Relaxed structures from a DFT study of the aqueous equilibrium [Bi(H2O)8]³⁺ + C2H3O2⁻ ⇌ [Bi(C2H3O2)(H2O)6]²⁺ + 2 H2O; ligand, in any protonation state: acetate

They can include metastable forms and fragments. Learned potentials proposed many of the starting structures.

A dissolved species (1 Bi, 2 C, 13 H and 7 O atoms, charge +2, singlet), relaxed in B3LYP-D4 in a continuum of water:
23
pbc="F F F"
Bi -0.079 -1.013 0.119
O 0.186 1.27 0.916
C 0.045 1.739 -0.252
C 0.134 3.206 -0.528
O -0.152 0.913 -1.211
H -0.078 3.786 0.378
H -0.545 3.484 -1.345
H 1.166 3.421 -0.854
O -2.27 -0.332 1.08
O 2.365 -0.623 0.358
O 0.228 -1.333 2.656
O -1.87 -1.706 -1.536
O 1.132 -1.935 -1.909
H -2.163 0.202 1.885
H -2.745 -1.351 -1.306
H 2.888 -1.442 0.296
H 1.121 -1.648 2.873
H 1.872 -1.374 -2.199
H -2.821 -1.09 1.341
H 0.128 -0.501 3.149
H 0.57 -2.044 -2.694
H -1.699 -1.391 -2.44
H 2.585 -0.237 1.223

A dissolved species (1 Bi, 2 C, 15 H and 8 O atoms, charge +2, singlet), relaxed in B3LYP-D4 in a continuum of water:
26
pbc="F F F"
Bi -0.999 -0.211 -0.051
O 1.248 -0.324 0.108
C 2.157 0.59 0.253
C 3.574 0.075 0.274
O 1.911 1.806 0.367
H 3.678 -0.672 1.076
H 3.785 -0.435 -0.679
H 4.289 0.892 0.427
O -0.632 0.75 -2.323
O -0.601 -2.087 -1.809
O -3.407 0.826 -0.013
O -0.829 -2.425 1.226
O -0.953 0.272 2.379
O -0.657 2.157 0.29
H -0.357 0.056 -2.947
H 0.069 1.423 -2.35
H -1.118 -2.887 -1.615
H 0.326 -2.379 -1.804
H -3.983 0.447 -0.698
H -3.415 1.783 -0.178
H -0.364 -3.098 0.702
H -0.334 -2.363 2.06
H -1.222 1.188 2.568
H -1.559 -0.291 2.891
H 0.35 2.216 0.313
H -0.957 2.69 -0.466

A dissolved species (1 Bi, 2 C, 11 H and 6 O atoms, charge +2, singlet), relaxed in B3LYP-D4 in a continuum of water:
20
pbc="F F F"
Bi -0.963 0.365 0.604
O 1.237 -0.361 0.239
C 1.06 -0.59 -1.005
C 2.156 -1.161 -1.842
O -0.09 -0.344 -1.489
H 1.998 -0.927 -2.902
H 2.132 -2.257 -1.715
H 3.132 -0.798 -1.495
O -2.483 1.418 -1.132
O 0.163 2.433 0.095
O 0.178 0.564 2.804
O -1.287 -2.07 0.851
H -0.421 0.432 3.56
H -0.454 -2.553 0.992
H -3.425 1.351 -0.901
H 0.864 2.662 0.731
H -1.851 -2.291 1.613
H 0.898 -0.078 2.925
H -2.402 1.007 -2.009
H -0.442 3.197 0.075

A dissolved species (1 Bi, 2 C, 13 H and 7 O atoms, charge +2, singlet), relaxed in B3LYP-D4 in a continuum of water:
23
pbc="F F F"
Bi -0.16 0.738 -0.69
O 1.268 -0.711 0.624
C 0.274 -1.346 1.088
C 0.44 -2.448 2.085
O -0.894 -0.997 0.7
H -0.336 -3.212 1.945
H 1.444 -2.886 2.017
H 0.313 -2.011 3.089
O 0.482 2.023 1.349
O 2.208 1.503 -1.373
O -2.105 -0.079 -2.105
O 0.59 -1.075 -2.204
O -2.269 1.791 0.279
H -2.29 -1.026 -1.988
H 0.499 -0.846 -3.145
H 1.426 1.921 1.561
H 2.411 2.395 -1.046
H -2.992 1.147 0.366
H 1.527 -1.305 -2.08
H 2.895 0.932 -0.99
H -2.132 2.141 1.175
H -2.942 0.372 -1.905
H 0.339 2.98 1.248

A dissolved species (1 Bi, 2 C, 15 H and 8 O atoms, charge +2, singlet), relaxed in B3LYP-D4 in a continuum of water:
26
pbc="F F F"
Bi -0.489 0.116 0.375
O 0.603 0.614 -1.799
C 1.715 0.152 -1.405
C 2.907 0.117 -2.315
O 1.807 -0.317 -0.22
H 3.825 0.328 -1.751
H 2.788 0.824 -3.145
H 2.989 -0.903 -2.726
O -1.288 -1.73 -1.08
O 0.424 0.657 2.693
O -2.69 -0.454 1.701
O -2.342 1.216 -0.994
O 0.135 2.564 0.473
O 0.028 -2.122 1.462
H -2.976 -1.367 1.53
H 0.868 -0.109 3.094
H -0.886 -2.572 -0.808
H -0.463 3.072 1.047
H -3.133 0.655 -1.064
H 0.985 -2.267 1.549
H 1.091 1.364 2.678
H -1.034 -1.604 -2.01
H 0.066 2.98 -0.402
H -2.065 1.382 -1.91
H -0.325 -2.181 2.366
H -2.54 -0.415 2.66

A dissolved species (1 Bi, 2 C, 15 H and 8 O atoms, charge +2, singlet), relaxed in B3LYP-D4 in a continuum of water:
26
pbc="F F F"
Bi -0.408 -0.045 0.343
O 0.635 0.559 -1.823
C 1.778 0.169 -1.442
C 2.959 0.209 -2.365
O 1.912 -0.295 -0.258
H 3.877 0.442 -1.808
H 2.8 0.931 -3.176
H 3.075 -0.796 -2.805
O -0.947 -1.939 -1.173
O 0.46 0.582 2.657
O -2.491 -0.695 1.825
O -2.366 0.805 -1.073
O -0.01 2.44 0.456
O 0.252 -2.228 1.453
H -3.299 -0.741 1.286
H 1.119 1.296 2.636
H -1.616 -1.703 -1.838
H -0.515 2.873 1.165
H -2.875 1.494 -0.613
H 1.214 -2.289 1.582
H 0.905 -0.167 3.088
H -1.313 -2.698 -0.689
H -0.285 2.882 -0.365
H -2.057 1.225 -1.894
H -0.132 -2.305 2.343
H -2.673 -0.009 2.489

A dissolved species (1 Bi, 2 C, 17 H and 9 O atoms, charge +2, singlet), relaxed in B3LYP-D4 in a continuum of water:
29
pbc="F F F"
Bi 0.18 -0.706 -0.009
O -0.525 1.443 0.635
C -0.347 2.574 0.044
C -0.894 3.784 0.762
O 0.24 2.69 -1.058
H -1.974 3.651 0.929
H -0.417 3.863 1.752
H -0.714 4.701 0.188
O -2.112 -1.596 -0.59
O 0.348 -3.156 0.915
O 2.16 0.684 -0.787
O -1.098 -0.805 2.178
O -0.572 0.298 -2.213
O 1.457 -2.18 -1.709
O 1.89 -0.605 1.82
H -2.255 -2.498 -0.257
H -2.242 -1.648 -1.552
H -0.017 -3.213 1.813
H -0.185 -3.774 0.389
H 2.554 0.317 -1.596
H 1.72 1.522 -1.059
H -1.889 -1.368 2.122
H -1.433 0.096 2.327
H -0.286 1.236 -2.114
H -0.065 -0.057 -2.961
H 1.065 -3.063 -1.807
H 1.491 -1.814 -2.609
H 1.481 -0.568 2.701
H 2.44 0.194 1.749

A dissolved species (1 Bi, 2 C, 17 H and 9 O atoms, charge +2, singlet), relaxed in B3LYP-D4 in a continuum of water:
29
pbc="F F F"
Bi 0.151 -0.632 0.078
O -0.8 1.492 0.404
C -0.712 2.545 -0.335
C -1.408 3.777 0.192
O -0.082 2.575 -1.418
H -2.447 3.533 0.458
H -0.901 4.101 1.115
H -1.385 4.59 -0.543
O -2.217 -1.237 -0.47
O -0.188 -3.107 0.899
O 2.067 0.954 -0.477
O -0.968 -0.582 2.332
O -0.261 0.011 -2.321
O 1.858 -2.006 -1.343
O 2 -0.935 1.816
H -2.455 -2.12 -0.141
H -2.359 -1.268 -1.432
H 0.535 -3.358 1.497
H -0.127 -3.736 0.161
H 2.681 0.528 -1.098
H 1.63 1.669 -0.986
H -1.483 -1.388 2.507
H -1.606 0.151 2.37
H -0.169 0.995 -2.254
H 0.473 -0.287 -2.883
H 1.408 -2.713 -1.835
H 2.477 -2.47 -0.755
H 1.637 -0.869 2.715
H 2.65 -0.215 1.748

A dissolved species with 12 outer waters (1 Bi, 2 C, 39 H and 20 O atoms, charge +2, singlet), relaxed in B3LYP-D4 in a continuum of water:
62
pbc="F F F"
Bi 0.101 0.09 0.028
O 1.263 0.704 -2.237
C 2.404 0.545 -1.723
C 3.656 0.882 -2.481
O 2.496 0.12 -0.52
H 4.465 0.188 -2.217
H 3.967 1.896 -2.179
H 3.475 0.878 -3.563
O -0.177 -1.809 -1.501
O 0.67 1.021 2.356
O -1.856 -0.688 1.438
O -1.984 0.99 -1.191
O 0.435 2.637 -0.126
O 0.917 -1.862 1.387
H -2.339 -1.426 0.985
H 1.649 1.16 2.328
H -1.07 -1.72 -1.932
H -0.082 3.025 0.614
H -2.543 1.324 -0.446
H 1.896 -1.859 1.534
H 0.513 0.308 3.024
H -0.234 -2.655 -0.985
H -0.01 2.95 -0.948
H -1.725 1.789 -1.715
H 0.554 -1.726 2.299
H -2.476 0.078 1.446
O -3.809 -1.618 -4.794
H -3.218 -1.321 -5.505
H -4.616 -1.093 -4.917
O 3.494 -1.668 2.283
H 4.281 -2.08 1.897
H 3.625 -0.693 2.192
O -2.713 -1.4 -2.281
H -2.632 -0.453 -2.024
H -3.106 -1.436 -3.185
O -3.161 1.714 1.158
H -4.05 2.019 1.393
H -2.52 2.323 1.6
O 0.283 -1.159 3.933
H -0.498 -1.367 4.468
H 1.079 -1.482 4.43
O -0.496 -3.941 0.172
H 0.005 -3.365 0.787
H -1.433 -3.669 0.276
O 3.361 1.039 1.87
H 3.237 0.898 0.904
H 4.031 1.733 1.968
O -3.029 -2.731 0.076
H -3.069 -2.334 -0.829
H -3.928 -3.021 0.289
O -0.983 3.187 -2.43
H -1.478 3.996 -2.63
H -0.461 2.958 -3.242
O -1.053 3.105 2.174
H -1.018 3.817 2.83
H -0.431 2.403 2.483
O 2.675 -1.961 4.904
H 3.076 -1.949 4.002
H 2.729 -2.885 5.193
O 0.662 2.258 -4.369
H 0.966 1.606 -3.69
H 0.234 1.729 -5.059

A dissolved species with 12 outer waters (1 Bi, 2 C, 41 H and 21 O atoms, charge +2, singlet), relaxed in B3LYP-D4 in a continuum of water:
65
pbc="F F F"
Bi -0.088 0.137 0.373
O -1.36 2.172 0.903
C -1.925 2.996 0.104
C -3.005 3.874 0.687
O -1.602 3.103 -1.108
H -3.729 3.257 1.241
H -2.542 4.565 1.41
H -3.514 4.454 -0.092
O -2.532 -0.355 0.114
O 0.097 -2.438 0.518
O 0.804 2.026 -1.044
O -0.85 -0.534 2.717
O -0.483 -0.703 -1.906
O 2.366 -0.482 -0.229
O 1.388 1.338 2.142
H -2.658 -1.334 0.165
H -2.813 -0.106 -0.801
H 0.562 -2.597 1.383
H 0.719 -2.719 -0.198
H 1.355 1.758 -1.812
H -0.035 2.474 -1.337
H -1.688 -1.066 2.801
H -0.988 0.3 3.223
H -1.292 -0.327 -2.324
H 0.221 -0.803 -2.594
H 2.334 -1.392 -0.624
H 2.85 -0.573 0.626
H 0.771 1.68 2.826
H 1.79 2.143 1.714
O 1.181 -2.421 3.002
H 0.498 -1.727 3.134
H 2.006 -1.907 2.864
O -2.52 -3.058 0.481
H -1.532 -3.029 0.429
H -2.821 -3.752 -0.124
O 3.232 -0.627 2.36
H 4.091 -0.423 2.759
H 2.662 0.17 2.492
O -0.893 2.056 3.54
H -1.3 2.627 4.207
H -1.26 2.314 2.66
O 2.278 3.451 0.753
H 3.218 3.433 0.517
H 1.806 3.055 -0.018
O 1.941 -2.866 -1.442
H 1.833 -2.481 -2.338
H 2.639 -3.561 -1.499
O -3.059 -2.06 2.964
H -2.981 -2.581 2.131
H -2.952 -2.704 3.681
O -3.479 2.829 -3.038
H -3.144 3.166 -3.883
H -2.808 3.099 -2.364
O 1.544 -1.195 -3.63
H 1.417 -1.237 -4.589
H 2.122 -0.414 -3.45
O -2.965 0.209 -2.543
H -3.194 1.137 -2.811
H -3.563 -0.372 -3.036
O 3.863 -4.824 -1.468
H 3.818 -5.418 -2.234
H 4.766 -4.469 -1.49
O 2.822 0.913 -2.529
H 2.916 0.463 -1.657
H 3.666 1.355 -2.707
